Relaxed structures: Pnma SrCaSi(100) on P4/nmm BaHI(001)

1 cell of SrCaSi(100) on 2 of BaHI(001), with [010] along [100]; the film is strained by +3.6% and −4.0% in the plane and +0.1% along its normal. The learned potential PET-MAD placed the film on the substrate, for up to three pairs of terminations. DFT then relaxed up to 6 Å on each side of the interface, with the rest of the substrate held and the rest of the film rigid, and the same atoms of each slab alone.

The interface (12 Ba, 12 Ca, 12 H, 12 I, 12 Si and 12 Sr atoms), relaxed in r2SCAN+rVV10:
72
Lattice="4.7147 0 0 0 9.4294 0 0 0 60.48" pbc="T T F"
I 2.357 0 6.763
I 2.357 4.715 6.763
Ba 0 2.358 8.174
Ba 0 7.073 8.174
H 0 -0.001 9.473
H 2.351 2.355 9.473
H 0 4.714 9.473
H 2.351 7.069 9.473
Ba 2.353 0.002 10.798
Ba 2.353 4.716 10.798
I 0 2.357 12.067
I 0 7.072 12.067
I 2.357 0 14.509
I 2.357 4.715 14.509
Ba 0 2.357 15.806
Ba 0 7.072 15.806
H 0 0 17.138
H 2.357 2.357 17.138
H 0 4.715 17.138
H 2.357 7.072 17.138
Ba 2.357 0 18.47
Ba 2.357 4.715 18.47
I 0 2.357 19.767
I 0 7.072 19.767
I 2.357 0 22.209
I 2.357 4.715 22.209
Ba 4.714 2.334 23.489
Ba 4.714 7.049 23.454
H 2.357 2.333 24.818
H 4.714 4.701 24.829
H 2.356 7.036 24.819
H 4.714 9.365 24.82
Ba 2.356 4.692 26.133
Ba 2.357 9.365 26.127
I 0 2.307 27.418
I 4.714 7.014 27.555
Sr 4.711 0.745 30.426
Ca 4.712 6.398 30.922
Si 2.354 8.353 31.676
Si 4.711 3.611 32.18
Ca 2.354 1.98 32.805
Sr 2.354 5.554 33.687
Sr 4.71 8.893 34.161
Ca 4.711 3.169 35.183
Si 2.354 1.413 35.874
Si 4.711 6.125 36.116
Ca 2.352 7.807 36.82
Sr 2.353 4.137 37.845
Sr 4.713 0.757 38.185
Ca 4.711 6.511 39.207
Si 2.353 8.193 39.908
Si 4.711 3.482 40.157
Ca 2.356 1.799 40.859
Sr 2.354 5.47 41.883
Sr 4.709 8.849 42.22
Ca 4.711 3.095 43.248
Si 2.354 1.413 43.951
Si 4.711 6.125 44.194
Ca 2.352 7.807 44.897
Sr 2.353 4.137 45.922
Sr 4.713 0.757 46.263
Ca 4.711 6.511 47.285
Si 2.353 8.193 47.986
Si 4.711 3.482 48.234
Ca 2.356 1.765 48.892
Sr 2.355 5.433 49.958
Sr 4.711 8.807 50.338
Ca 4.714 2.926 51.285
Si 2.357 1.316 51.913
Si 4.708 6.004 52.431
Ca 2.345 7.96 53.082
Sr 2.349 4.17 53.703

The strained slab of Pnma SrCaSi(100) alone (12 Ca, 12 Si and 12 Sr atoms), relaxed in r2SCAN+rVV10:
36
Lattice="4.7147 0 0 0 9.4294 0 0 0 38.4" pbc="T T F"
Sr 4.708 0.655 7.538
Ca 4.708 6.28 8.119
Si 2.35 8.26 8.819
Si 4.708 3.513 9.332
Ca 2.351 1.905 9.941
Sr 2.351 5.466 10.865
Sr 4.708 8.832 11.305
Ca 4.708 3.092 12.328
Si 2.352 1.345 13.017
Si 4.708 6.057 13.26
Ca 2.349 7.739 13.963
Sr 2.351 4.069 14.988
Sr 4.71 0.689 15.328
Ca 4.708 6.443 16.351
Si 2.35 8.125 17.051
Si 4.709 3.414 17.3
Ca 2.353 1.731 18.003
Sr 2.352 5.402 19.026
Sr 4.707 8.781 19.364
Ca 4.709 3.027 20.391
Si 2.352 1.345 21.095
Si 4.708 6.057 21.337
Ca 2.349 7.739 22.041
Sr 2.351 4.069 23.065
Sr 4.71 0.689 23.406
Ca 4.708 6.443 24.428
Si 2.35 8.125 25.129
Si 4.709 3.414 25.377
Ca 2.354 1.697 26.035
Sr 2.353 5.365 27.101
Sr 4.709 8.739 27.482
Ca 4.711 2.858 28.429
Si 2.354 1.248 29.056
Si 4.706 5.936 29.574
Ca 2.343 7.892 30.225
Sr 2.346 4.101 30.846
